Relaxed structures: P4/nmm SnO(001) on P4mm PbTiO3(210)

5 cells of SnO(001) on 2 of PbTiO3(210), with [2-10] along [001]; the film is strained by +2.6% and −2.6% in the plane and +0.6% along its normal. The learned potential PET-MAD placed the film on the substrate, for up to three pairs of terminations. DFT then relaxed up to 6 Å on each side of the interface, with the rest of the substrate held and the rest of the film rigid, and the same atoms of each slab alone.

The interface (116 O, 22 Pb, 50 Sn and 22 Ti atoms), relaxed in r2SCAN+rVV10:
210
Lattice="8.2659 0 0 0 8.7102 0 0 0 56" pbc="T T F"
O 2.487 1.316 6.662
O 6.62 1.316 6.662
Pb 0.225 5.2 7.068
Pb 4.358 5.2 7.068
O 0.367 2.899 7.708
O 4.5 2.899 7.708
O 2.536 7.063 7.672
O 6.669 7.063 7.672
Ti 2.187 2.605 7.827
Ti 6.32 2.605 7.827
Pb 3.989 0.124 7.856
Pb 8.121 0.124 7.856
O 2.481 4.507 8.174
O 6.614 4.507 8.174
O 0.429 6.029 9.246
O 4.562 6.029 9.246
Ti 2.269 6.264 9.282
Ti 6.402 6.264 9.282
O 2.516 1.748 9.411
O 6.649 1.748 9.411
O 2.512 7.815 10.316
O 6.644 7.815 10.316
Pb 0.052 3.524 10.395
Pb 4.185 3.524 10.395
Ti 2.203 0.833 11.119
Ti 6.336 0.833 11.119
O 2.556 5.167 11.083
O 6.689 5.167 11.083
O 0.447 0.874 11.163
O 4.58 0.874 11.163
O 2.542 2.613 11.984
O 6.676 2.613 11.984
Pb 0.016 6.968 11.984
Pb 4.149 6.968 11.984
O 2.542 0 12.855
O 6.676 0 12.855
O 0.443 4.355 12.855
Ti 2.231 4.355 12.855
O 4.576 4.355 12.855
Ti 6.364 4.355 12.855
Pb 0.016 1.742 13.726
Pb 4.149 1.742 13.726
O 2.542 6.097 13.726
O 6.676 6.097 13.726
O 2.542 3.484 14.597
O 6.676 3.484 14.597
O 0.443 7.839 14.597
Ti 2.231 7.839 14.597
O 4.576 7.839 14.597
Ti 6.364 7.839 14.597
O 2.542 0.871 15.468
O 6.676 0.871 15.468
Pb 0.016 5.226 15.468
Pb 4.149 5.226 15.468
O 0.443 2.613 16.339
Ti 2.231 2.613 16.339
O 4.576 2.613 16.339
Ti 6.364 2.613 16.339
O 2.542 6.968 16.339
O 6.676 6.968 16.339
Pb 0.016 0 17.21
Pb 4.149 0 17.21
O 2.542 4.355 17.21
O 6.676 4.355 17.21
O 2.542 1.742 18.081
O 6.676 1.742 18.081
O 0.443 6.097 18.081
Ti 2.231 6.097 18.081
O 4.576 6.097 18.081
Ti 6.364 6.097 18.081
Pb 0.016 3.484 18.952
Pb 4.149 3.484 18.952
O 2.542 7.839 18.952
O 6.676 7.839 18.952
O 0.443 0.871 19.823
Ti 2.231 0.871 19.823
O 4.576 0.871 19.823
Ti 6.364 0.871 19.823
O 2.542 5.226 19.823
O 6.676 5.226 19.823
O 2.555 2.62 20.734
O 6.697 2.608 20.727
Pb 0.009 6.964 20.731
Pb 4.134 6.979 20.734
O 6.693 0.027 21.535
O 2.551 0.069 21.558
O 0.471 4.355 21.575
Ti 2.237 4.412 21.562
O 4.582 4.352 21.604
Ti 6.358 4.41 21.574
Pb 0.035 1.592 22.225
Pb 4.16 1.638 22.32
O 2.518 6.106 22.354
O 6.682 6.13 22.359
O 4.493 7.745 23.245
O 0.442 7.803 23.29
O 6.688 3.605 23.355
Ti 6.301 7.844 23.431
O 2.471 3.532 23.505
Ti 2.272 7.736 23.474
O 6.4 0.924 24.065
Pb 0.077 5.591 24.216
O 2.523 0.848 24.299
Pb 4.377 5.451 24.342
Ti 2.001 2.439 24.831
Ti 6.66 2.551 24.84
O 2.426 6.718 24.923
O 6.517 6.841 24.911
O 0.274 2.572 25.316
O 5.412 3.238 25.86
Sn 6.278 1.061 27.526
Sn 7.837 4.635 27.549
Sn 4.598 6.341 27.516
Sn 1.194 8.07 27.489
Sn 2.949 2.856 27.561
O 2.091 1.152 28.615
O 4.567 1.953 28.61
O 3.744 4.532 28.587
O 7.066 2.864 28.65
O 1.28 3.743 28.668
O 0.409 6.351 28.724
O 2.904 7.197 28.651
O 5.399 8.054 28.66
O 7.88 0.245 28.837
O 6.192 5.468 28.755
Sn 3.721 0.222 29.78
Sn 0.447 2.004 29.835
Sn 5.403 3.7 29.8
Sn 2.085 5.466 29.805
Sn 7.04 7.216 29.896
Sn 6.211 1.11 32.322
Sn 2.905 2.852 32.322
Sn 7.864 4.594 32.322
Sn 4.558 6.336 32.322
Sn 1.252 8.078 32.322
O 2.078 1.111 33.449
O 7.037 2.853 33.449
O 3.731 4.595 33.449
O 0.425 6.337 33.449
O 5.384 8.079 33.449
O 7.864 0.241 33.501
O 4.557 1.983 33.501
O 1.251 3.725 33.501
O 6.21 5.467 33.501
O 2.904 7.209 33.501
Sn 3.732 0.24 34.627
Sn 0.426 1.982 34.627
Sn 5.386 3.724 34.627
Sn 2.079 5.466 34.627
Sn 7.039 7.208 34.627
Sn 6.211 1.11 37.12
Sn 2.905 2.852 37.12
Sn 7.864 4.594 37.12
Sn 4.558 6.336 37.12
Sn 1.252 8.078 37.12
O 2.078 1.111 38.247
O 7.037 2.853 38.247
O 3.731 4.595 38.247
O 0.425 6.337 38.247
O 5.384 8.079 38.247
O 7.864 0.241 38.298
O 4.557 1.983 38.298
O 1.251 3.725 38.298
O 6.21 5.467 38.298
O 2.904 7.209 38.298
Sn 3.732 0.24 39.425
Sn 0.426 1.982 39.425
Sn 5.386 3.724 39.425
Sn 2.079 5.466 39.425
Sn 7.039 7.208 39.425
Sn 6.211 1.11 41.917
Sn 2.905 2.852 41.917
Sn 7.864 4.594 41.917
Sn 4.558 6.336 41.917
Sn 1.252 8.078 41.917
O 2.078 1.111 43.045
O 7.037 2.853 43.045
O 3.731 4.595 43.045
O 0.425 6.337 43.045
O 5.384 8.079 43.045
O 7.864 0.241 43.096
O 4.557 1.983 43.096
O 1.251 3.725 43.096
O 6.21 5.467 43.096
O 2.904 7.209 43.096
Sn 3.732 0.24 44.223
Sn 0.426 1.982 44.223
Sn 5.386 3.724 44.223
Sn 2.079 5.466 44.223
Sn 7.039 7.208 44.223
Sn 6.213 1.104 46.829
Sn 2.907 2.846 46.829
Sn 7.867 4.588 46.829
Sn 4.56 6.33 46.829
Sn 1.254 8.072 46.829
O 7.865 0.234 48.01
O 2.079 1.105 47.953
O 4.559 1.976 48.01
O 7.039 2.846 47.953
O 1.252 3.718 48.01
O 3.732 4.589 47.953
O 6.212 5.46 48.01
O 0.426 6.331 47.953
O 2.906 7.202 48.01
O 5.386 8.073 47.953
Sn 3.735 0.234 49.143
Sn 0.428 1.976 49.143
Sn 5.388 3.718 49.143
Sn 2.081 5.46 49.143
Sn 7.041 7.202 49.143

The strained slab of P4/nmm SnO(001) alone (50 O and 50 Sn atoms), relaxed in r2SCAN+rVV10:
100
Lattice="8.2659 0 0 0 8.7102 0 0 0 35.84" pbc="T T F"
Sn 6.19 1.114 7.103
Sn 2.884 2.856 7.103
Sn 7.843 4.598 7.103
Sn 4.537 6.34 7.103
Sn 1.23 8.082 7.103
O 2.057 1.113 8.231
O 7.016 2.855 8.231
O 3.71 4.598 8.231
O 0.404 6.34 8.231
O 5.363 8.082 8.231
O 7.843 0.242 8.29
O 4.537 1.984 8.29
O 1.23 3.727 8.29
O 6.19 5.469 8.29
O 2.883 7.211 8.29
Sn 3.71 0.242 9.414
Sn 0.404 1.984 9.414
Sn 5.363 3.727 9.414
Sn 2.057 5.469 9.414
Sn 7.017 7.211 9.414
Sn 6.194 1.106 11.963
Sn 2.888 2.848 11.963
Sn 7.848 4.59 11.963
Sn 4.541 6.332 11.963
Sn 1.235 8.074 11.963
O 7.847 0.236 13.141
O 2.061 1.106 13.09
O 4.54 1.978 13.141
O 7.021 2.848 13.09
O 1.234 3.72 13.141
O 3.714 4.59 13.09
O 6.194 5.462 13.141
O 0.408 6.332 13.09
O 2.887 7.204 13.141
O 5.367 8.074 13.09
Sn 3.716 0.235 14.268
Sn 0.409 1.977 14.268
Sn 5.369 3.719 14.268
Sn 2.062 5.461 14.268
Sn 7.022 7.203 14.268
Sn 6.194 1.106 16.76
Sn 2.888 2.848 16.76
Sn 7.848 4.59 16.76
Sn 4.541 6.332 16.76
Sn 1.235 8.074 16.76
O 7.847 0.236 17.939
O 2.061 1.106 17.887
O 4.54 1.978 17.939
O 7.021 2.848 17.887
O 1.234 3.72 17.939
O 3.714 4.59 17.887
O 6.194 5.462 17.939
O 0.408 6.332 17.887
O 2.887 7.204 17.939
O 5.367 8.074 17.887
Sn 3.716 0.235 19.066
Sn 0.409 1.977 19.066
Sn 5.369 3.719 19.066
Sn 2.062 5.461 19.066
Sn 7.022 7.203 19.066
Sn 6.194 1.106 21.558
Sn 2.888 2.848 21.558
Sn 7.848 4.59 21.558
Sn 4.541 6.332 21.558
Sn 1.235 8.074 21.558
O 7.847 0.236 22.736
O 2.061 1.106 22.685
O 4.54 1.978 22.736
O 7.021 2.848 22.685
O 1.234 3.72 22.736
O 3.714 4.59 22.685
O 6.194 5.462 22.736
O 0.408 6.332 22.685
O 2.887 7.204 22.736
O 5.367 8.074 22.685
Sn 3.716 0.235 23.863
Sn 0.409 1.977 23.863
Sn 5.369 3.719 23.863
Sn 2.062 5.461 23.863
Sn 7.022 7.203 23.863
Sn 6.197 1.099 26.47
Sn 2.89 2.841 26.47
Sn 7.85 4.583 26.47
Sn 4.544 6.325 26.47
Sn 1.237 8.067 26.47
O 2.062 1.1 27.594
O 7.022 2.842 27.594
O 3.716 4.584 27.594
O 0.409 6.326 27.594
O 5.369 8.068 27.594
O 7.848 0.229 27.65
O 4.542 1.971 27.65
O 1.236 3.713 27.65
O 6.195 5.455 27.65
O 2.889 7.197 27.65
Sn 3.718 0.229 28.784
Sn 0.411 1.971 28.784
Sn 5.371 3.713 28.784
Sn 2.065 5.455 28.784
Sn 7.024 7.197 28.784

The interface (116 O, 22 Pb, 50 Sn and 22 Ti atoms), relaxed in r2SCAN+rVV10:
210
Lattice="8.2659 0 0 0 8.7102 0 0 0 56" pbc="T T F"
O 0.549 2.516 6.629
O 4.681 2.516 6.629
O 2.388 7.176 7.021
O 6.521 7.176 7.021
Ti 2.258 2.722 7.086
Ti 6.391 2.722 7.086
Pb 0.102 8.415 7.673
Pb 4.235 8.415 7.673
O 2.443 4.346 7.76
O 6.576 4.346 7.76
O 2.506 1.66 8.507
O 6.639 1.66 8.507
Ti 2.212 6.16 8.465
Ti 6.345 6.16 8.465
O 0.398 6.185 8.665
O 4.53 6.185 8.665
Pb 0.036 3.622 9.617
Pb 4.169 3.622 9.617
O 2.563 7.834 9.559
O 6.696 7.834 9.559
O 0.466 0.871 10.322
O 4.599 0.871 10.322
Ti 2.231 0.823 10.363
Ti 6.364 0.823 10.363
O 2.557 5.187 10.381
O 6.69 5.187 10.381
O 2.568 2.607 11.198
O 6.701 2.607 11.198
Pb 0.001 6.95 11.19
Pb 4.134 6.95 11.19
O 2.542 0 12.1
O 6.676 0 12.1
O 0.443 4.355 12.1
Ti 2.231 4.355 12.1
O 4.576 4.355 12.1
Ti 6.364 4.355 12.1
Pb 0.016 1.742 12.971
Pb 4.149 1.742 12.971
O 2.542 6.097 12.971
O 6.676 6.097 12.971
O 2.542 3.484 13.842
O 6.676 3.484 13.842
O 0.443 7.839 13.842
Ti 2.231 7.839 13.842
O 4.576 7.839 13.842
Ti 6.364 7.839 13.842
O 2.542 0.871 14.713
O 6.676 0.871 14.713
Pb 0.016 5.226 14.713
Pb 4.149 5.226 14.713
O 0.443 2.613 15.584
Ti 2.231 2.613 15.584
O 4.576 2.613 15.584
Ti 6.364 2.613 15.584
O 2.542 6.968 15.584
O 6.676 6.968 15.584
Pb 0.016 0 16.456
Pb 4.149 0 16.456
O 2.542 4.355 16.456
O 6.676 4.355 16.456
O 2.542 1.742 17.327
O 6.676 1.742 17.327
O 0.443 6.097 17.327
Ti 2.231 6.097 17.327
O 4.576 6.097 17.327
Ti 6.364 6.097 17.327
Pb 0.016 3.484 18.198
Pb 4.149 3.484 18.198
O 2.542 7.839 18.198
O 6.676 7.839 18.198
O 0.443 0.871 19.069
Ti 2.231 0.871 19.069
O 4.576 0.871 19.069
Ti 6.364 0.871 19.069
O 2.542 5.226 19.069
O 6.676 5.226 19.069
O 6.664 2.623 19.925
Pb 0.011 6.934 19.939
O 2.55 2.616 19.952
Pb 4.131 6.951 19.972
O 2.55 0.046 20.816
O 6.681 0.059 20.843
O 0.45 4.331 20.782
Ti 2.209 4.39 20.808
O 4.574 4.358 20.781
Ti 6.333 4.369 20.799
Pb 0.064 1.689 21.572
Pb 4.154 1.697 21.58
O 2.485 6.12 21.618
O 6.674 6.104 21.601
O 2.534 3.519 22.587
O 6.609 3.489 22.562
Ti 2.243 7.735 22.6
Ti 6.392 7.692 22.557
O 4.571 7.821 22.567
O 0.419 7.96 22.626
O 2.606 0.793 23.513
O 6.564 0.746 23.699
Pb 3.918 5.129 23.992
Pb 8.172 5.142 23.979
Ti 2.164 2.598 24.148
O 0.379 2.29 24.172
Ti 6.351 2.643 24.16
O 2.506 6.948 24.243
O 6.718 6.905 24.211
O 4.556 2.417 24.42
Pb 4.355 8.698 24.807
Pb 0.075 8.6 24.908
O 2.375 3.922 25.336
O 6.769 3.953 25.341
Sn 4.339 4.366 27.4
Sn 7.642 2.486 27.484
Sn 0.997 6.035 27.452
Sn 2.613 0.896 27.564
Sn 6.09 7.769 27.684
O 3.483 2.674 28.534
O 0.221 4.221 28.489
O 6.008 3.367 28.604
O 2.654 5.268 28.603
O 1.833 7.828 28.562
O 4.294 0.037 28.655
O 1.066 1.663 28.831
O 5.192 6.096 28.751
O 7.718 6.816 28.815
O 6.835 0.701 28.882
Sn 5.142 1.73 29.811
Sn 1.865 3.489 29.763
Sn 6.841 5.085 29.809
Sn 3.46 6.951 29.785
Sn 0.276 8.617 29.93
Sn 2.691 0.819 32.36
Sn 7.651 2.56 32.36
Sn 4.344 4.303 32.36
Sn 1.038 6.045 32.36
Sn 5.997 7.787 32.36
O 6.824 0.819 33.487
O 1.037 1.691 33.538
O 3.518 2.561 33.487
O 5.997 3.433 33.538
O 0.211 4.303 33.487
O 2.69 5.175 33.538
O 5.171 6.045 33.487
O 7.65 6.917 33.538
O 1.864 7.787 33.487
O 4.343 8.659 33.538
Sn 5.172 1.69 34.665
Sn 1.865 3.432 34.665
Sn 6.825 5.174 34.665
Sn 3.519 6.916 34.665
Sn 0.212 8.658 34.665
Sn 2.691 0.819 37.158
Sn 7.651 2.56 37.158
Sn 4.344 4.303 37.158
Sn 1.038 6.045 37.158
Sn 5.997 7.787 37.158
O 6.824 0.819 38.285
O 1.037 1.691 38.336
O 3.518 2.561 38.285
O 5.997 3.433 38.336
O 0.211 4.303 38.285
O 2.69 5.175 38.336
O 5.171 6.045 38.285
O 7.65 6.917 38.336
O 1.864 7.787 38.285
O 4.343 8.659 38.336
Sn 5.172 1.69 39.463
Sn 1.865 3.432 39.463
Sn 6.825 5.174 39.463
Sn 3.519 6.916 39.463
Sn 0.212 8.658 39.463
Sn 2.691 0.819 41.955
Sn 7.651 2.56 41.955
Sn 4.344 4.303 41.955
Sn 1.038 6.045 41.955
Sn 5.997 7.787 41.955
O 6.824 0.819 43.082
O 1.037 1.691 43.134
O 3.518 2.561 43.082
O 5.997 3.433 43.134
O 0.211 4.303 43.082
O 2.69 5.175 43.134
O 5.171 6.045 43.082
O 7.65 6.917 43.134
O 1.864 7.787 43.082
O 4.343 8.659 43.134
Sn 5.172 1.69 44.261
Sn 1.865 3.432 44.261
Sn 6.825 5.174 44.261
Sn 3.519 6.916 44.261
Sn 0.212 8.658 44.261
Sn 2.693 0.812 46.867
Sn 7.653 2.554 46.867
Sn 4.347 4.296 46.867
Sn 1.04 6.038 46.867
Sn 6 7.78 46.867
O 6.825 0.813 47.991
O 1.039 1.684 48.047
O 3.519 2.555 47.991
O 5.998 3.426 48.047
O 0.212 4.297 47.991
O 2.692 5.168 48.047
O 5.172 6.039 47.991
O 7.652 6.91 48.047
O 1.866 7.781 47.991
O 4.345 8.652 48.047
Sn 5.174 1.684 49.181
Sn 1.868 3.426 49.181
Sn 6.827 5.168 49.181
Sn 3.521 6.91 49.181
Sn 0.215 8.652 49.181
